Relaxed surfaces of Fe2GeO5 (P2/m)

Miller indices refer to the conventional cell with roughly a = 7.8 Å, b = 3.0 Å, c = 8.2 Å, beta = 90.5°. A slab's termination, or an adsorbate's site, needn't be the most stable one. Unless it was free, the lattice is the bulk crystal's, which may come from another functional.

A (001) slab (16 Fe, 8 Ge and 40 O atoms), relaxed in r2SCAN with the first 34 atoms held:
64
Lattice="3.0412 0 0 0 15.9931 0 0 0 31.011" pbc="T T F"
O 1.521 4.92 11.411
O 1.521 12.916 11.411
Fe 0 1.087 12.018
Fe 0 9.084 12.018
O 0 2.806 12.724
O 0 10.803 12.724
Fe 1.521 3.906 13.332
O 0 7.904 13.332
Fe 1.521 11.902 13.332
O 0 15.901 13.332
O 0 5.005 13.94
O 0 13.002 13.94
Fe 0 6.724 14.646
Fe 0 14.721 14.646
O 1.521 2.892 15.254
O 1.521 10.888 15.254
O 1.521 6.874 15.757
O 1.521 14.871 15.757
Ge 0 2.626 16.174
Ge 0 10.622 16.174
O 0 1.007 16.732
O 0 9.004 16.732
O 0 3.813 17.424
Fe 1.521 7.812 17.424
O 0 11.81 17.424
Fe 1.521 15.808 17.424
O 0 6.619 18.116
O 0 14.616 18.116
Ge 0 5.001 18.674
Ge 0 12.997 18.674
O 1.521 0.753 19.091
O 1.521 8.749 19.091
O 1.521 4.735 19.594
O 1.521 12.731 19.594
O 1.521 2.946 7.233
O 1.521 10.943 7.233
Ge 0 2.547 8.059
Ge 0 10.543 8.059
O 0 0.837 8.414
O 0 8.834 8.414
Fe 1.521 7.835 9.334
Fe 1.521 15.831 9.334
O 0 6.435 9.527
O 0 14.432 9.527
O 0 3.458 9.564
O 0 11.454 9.564
Ge 0 4.955 10.435
Ge 0 12.951 10.435
O 1.521 0.751 10.925
O 1.521 8.748 10.925
Fe 0 0.845 20.21
Fe 0 8.841 20.21
O 0 2.539 20.99
O 0 10.535 20.99
O 0 7.537 21.41
O 0 15.534 21.411
Fe 1.521 3.716 21.46
Fe 1.521 11.712 21.46
O 0 4.732 22.145
O 0 12.729 22.145
Fe 0 6.491 22.82
Fe 0 14.487 22.82
O 1.521 6.621 23.724
O 1.521 14.616 23.724

A (11-1) slab (32 Fe, 16 Ge and 80 O atoms), relaxed in r2SCAN with the first 52 atoms held:
128
Lattice="11.3134 0 0 0.2707 13.0704 0 0 0 24.5579" pbc="T T F"
O 5.469 4.891 10.211
O 11.262 11.426 10.211
O 3.939 2.579 10.713
O 9.731 9.114 10.713
Fe 0.135 2.997 10.933
Fe 5.792 2.997 10.933
Ge 1.307 6.261 10.931
O 3.031 6.265 10.933
Ge 4.755 6.268 10.935
O 8.688 6.265 10.933
Fe 0.271 9.532 10.933
Fe 5.927 9.532 10.933
O 3.167 12.8 10.933
Ge 7.099 12.796 10.931
O 8.823 12.8 10.933
Ge 10.548 12.803 10.935
O 7.645 3.415 11.153
O 2.124 9.95 11.153
O 6.115 1.103 11.655
O 0.593 7.638 11.655
Fe 3.032 1.288 11.752
Fe 8.824 7.823 11.752
O 0.825 4.821 11.892
O 6.617 11.356 11.892
O 1.334 1.957 12.104
O 7.126 8.492 12.104
O 10.25 2.622 12.454
O 4.728 9.157 12.454
O 5.238 6.293 12.666
O 11.03 12.828 12.666
Fe 8.552 3.291 12.805
Fe 3.031 9.826 12.805
O 5.469 3.475 12.903
O 11.262 10.011 12.903
O 3.939 1.163 13.405
O 9.731 7.698 13.405
Fe 0.135 1.582 13.625
Fe 5.792 1.582 13.625
Ge 1.307 4.846 13.623
O 3.031 4.849 13.625
O 8.688 4.849 13.625
Ge 4.755 4.853 13.627
Fe 0.271 8.117 13.625
Fe 5.927 8.117 13.625
O 3.167 11.384 13.625
Ge 7.099 11.381 13.623
O 8.823 11.384 13.625
Ge 10.548 11.388 13.627
O 7.645 2 13.845
O 2.124 8.535 13.845
O 0.593 6.223 14.347
O 6.385 12.758 14.347
O 10.875 2.677 7.396
O 10.416 5.566 7.381
O 5.669 6.328 7.426
O 5.353 9.212 7.395
O 4.895 12.101 7.382
O 11.461 12.863 7.426
Fe 8.771 6.205 7.61
Fe 3.25 12.74 7.61
O 8.669 0.998 7.791
O 3.147 7.533 7.791
O 4.095 3.985 8.012
O 9.887 10.52 8.012
Ge 10.478 1.183 8.088
O 2.792 1.329 8.109
Ge 4.957 7.718 8.088
O 8.584 7.864 8.109
Fe 5.744 4.629 8.237
Fe 11.536 11.164 8.237
Fe 11.231 4.252 8.333
Fe 5.71 10.788 8.333
O 7.696 4.848 8.364
O 2.175 11.384 8.364
Ge 7.182 1.222 8.537
Ge 1.661 7.757 8.537
O 6.231 2.558 8.854
O 0.711 9.094 8.854
Fe 3.057 2.877 8.983
Fe 8.849 9.412 8.983
O 0.964 6.284 9.198
O 6.757 12.819 9.198
O 1.352 3.514 9.474
O 7.144 10.049 9.474
O 10.694 1.159 9.937
O 10.172 4.029 9.895
O 5.173 7.694 9.937
O 4.65 10.564 9.895
Fe 8.476 4.721 10.103
Fe 2.955 11.256 10.103
Fe 8.9 6.393 14.455
Fe 3.379 12.928 14.455
O 0.89 3.419 14.621
O 6.682 9.955 14.621
O 1.413 0.55 14.663
O 7.205 7.085 14.663
O 10.232 1.065 15.084
O 4.71 7.6 15.084
O 5.098 4.83 15.36
O 10.891 11.365 15.36
Fe 8.527 1.701 15.575
Fe 3.006 8.237 15.575
O 5.353 2.02 15.704
O 11.144 8.555 15.704
Ge 4.402 3.357 16.021
Ge 10.194 9.892 16.021
Fe 0.353 0.326 16.225
O 9.68 6.265 16.194
Fe 6.145 6.861 16.225
O 4.159 12.801 16.194
Fe 0.318 6.485 16.321
Fe 6.111 13.02 16.321
O 8.792 3.249 16.449
O 3.271 9.785 16.449
O 7.49 0.594 16.546
Ge 1.106 3.395 16.47
O 1.968 7.129 16.546
Ge 6.898 9.931 16.47
O 2.916 3.58 16.767
O 8.707 10.116 16.767
Fe 8.605 4.909 16.948
Fe 3.084 11.444 16.948
O 0.394 4.786 17.131
O 6.185 11.321 17.132
O 0.709 1.902 17.162
O 6.96 5.548 17.176
O 6.501 8.437 17.163
O 1.439 12.083 17.176

A (110) slab (32 Fe, 16 Ge and 80 O atoms), relaxed in r2SCAN with the first 48 atoms held:
128
Lattice="11.7151 0 0 -0.5281 11.9533 0 0 0 25.461" pbc="T T F"
O 1.395 0.948 10.606
O 6.988 6.925 10.606
O 6.621 0.084 10.655
Ge 9.925 3.474 10.691
O 0.499 6.061 10.655
Ge 3.803 9.451 10.691
O 10.614 2.015 11.262
O 5.734 2.778 11.335
Fe 2.139 5.44 11.272
O 4.492 7.991 11.262
O -0.387 8.755 11.335
Fe 7.732 11.417 11.272
Fe 5.068 0.739 11.68
O 2.007 3.727 11.68
Fe 10.662 6.716 11.68
O 7.601 9.704 11.68
O 9.995 4.676 12.025
O 3.874 10.653 12.025
Fe 1.876 2.014 12.089
O 5.115 5.44 12.099
Fe 7.469 7.991 12.089
O 10.709 11.416 12.099
O 3.515 1.393 12.706
Ge 5.805 3.98 12.67
O 9.109 7.37 12.706
Ge -0.317 9.957 12.67
O 8.741 0.53 12.755
O 2.62 6.507 12.755
Fe 10.531 1.108 13.102
O 7.47 4.097 13.102
Fe 4.409 7.085 13.102
O 1.348 10.073 13.102
O 0.605 1.687 13.448
O 6.199 7.663 13.448
O 5.831 0.823 13.497
Ge 9.135 4.213 13.534
O -0.29 6.8 13.497
Ge 3.013 10.19 13.534
Fe 7.471 0.203 14.114
O 9.825 2.754 14.105
Fe 1.349 6.179 14.114
O 3.703 8.73 14.105
O 4.945 3.517 14.178
O 10.538 9.494 14.178
Fe 4.279 1.478 14.523
O 1.218 4.466 14.523
Fe 9.872 7.454 14.523
O 6.811 10.443 14.523
O 11.58 2.927 6.564
O 5.451 8.908 6.564
O 9.846 11.087 7.15
O 4.254 5.109 7.15
O 1.952 0.126 7.654
Fe 5.813 5.786 7.66
O 7.545 6.101 7.655
Fe -0.308 11.764 7.659
O 0.982 5.032 7.946
O 6.575 11.009 7.945
Ge 0.396 3.204 8.215
Ge 5.989 9.18 8.214
Fe 2.863 4.765 8.255
Fe 8.457 10.742 8.254
O 11.457 1.439 8.554
O 6.392 1.978 8.572
O 2.169 2.921 8.609
O 5.336 7.414 8.552
O 0.271 7.955 8.572
O 7.762 8.897 8.606
Fe 5.905 0.197 8.946
Fe -0.216 6.174 8.946
Fe 2.564 1.076 9.102
Fe 8.158 7.053 9.102
O 10.891 4.017 9.328
O 5.878 4.719 9.313
O 4.77 9.993 9.328
O -0.244 10.696 9.312
O 4.219 0.66 9.81
Ge 6.602 3.188 9.76
O 3.373 5.687 9.835
O 9.812 6.637 9.81
Ge 0.481 9.165 9.76
O 8.966 11.664 9.835
O 8.265 3.433 10.219
O 2.144 9.409 10.218
Fe 11.282 0.394 10.286
Fe 5.16 6.371 10.286
O 9.251 5.432 14.844
O 3.13 11.409 14.844
Fe 0.988 2.738 14.921
Fe 6.581 8.715 14.921
O 10.354 0.253 14.983
O 4.233 6.229 14.982
O 7.733 1.467 15.424
O 2.685 2.157 15.39
O 1.612 7.444 15.424
O 8.278 8.133 15.39
Ge 5.025 4.776 15.529
Ge 10.618 10.753 15.529
O 6.691 5.07 15.871
O 0.57 11.047 15.872
Fe 9.539 1.931 16.048
Fe 3.417 7.907 16.049
O 5.186 1.629 16.351
O 11.446 2.427 16.398
Ge 8.352 5.07 16.432
O 10.779 7.606 16.351
O 5.325 8.403 16.398
Ge 2.231 11.046 16.433
Fe 6.774 0.827 16.884
O 8.934 3.517 16.916
O 4.221 4.149 16.949
Fe 0.652 6.804 16.884
O 2.812 9.494 16.916
O 9.813 10.126 16.949
Fe 3.416 2.161 17.114
Fe 9.009 8.138 17.113
O 2.954 0.398 17.549
O 8.593 0.55 17.502
O 8.547 6.375 17.549
O 2.473 6.526 17.502
Fe 0.344 3.649 17.61
Fe 5.937 9.626 17.609
O -0.012 5.37 17.659
O 5.581 11.348 17.659
O 2.125 3.428 18.06
O 7.718 9.405 18.06
Ge 3.231 5.043 18.362
Ge 8.824 11.02 18.361

A (10-1) slab (8 Fe, 4 Ge and 20 O atoms, net moment 0.5 μB), relaxed in r2SCAN with the first 11 atoms held:
32
Lattice="3.0412 0 0 0 11.3134 0 0 0 25.6117" pbc="T T F"
O 1.521 5.238 11.17
O 0 0.593 11.89
Fe 0 8.824 12.099
O 1.521 9.731 12.757
O 0 7.126 12.854
Fe 1.521 0.271 13.23
Fe 1.521 5.927 13.23
O 0 4.728 13.605
O 1.521 2.124 13.703
Fe 0 3.031 14.361
O 0 11.262 14.57
O 0 1.588 7.04
Fe 1.521 0.581 7.393
O 0 10.584 7.722
O 1.521 8.008 7.783
Fe 1.521 6.268 8.147
Fe 0 8.943 8.519
O 0 5.252 8.777
O 1.521 0.873 9.488
Ge 0 1.269 10.34
O 0 8.803 10.291
Ge 0 4.677 10.432
O 0 2.989 10.46
O 1.521 6.674 15.142
O 0 3.418 16.101
Ge 0 7.06 16.055
O 0 8.775 16.168
Ge 0 10.522 16.16
O 1.521 10.995 16.929
O 0 6.105 17.457
Fe 0 4.226 17.655
O 1.521 3.872 18.476
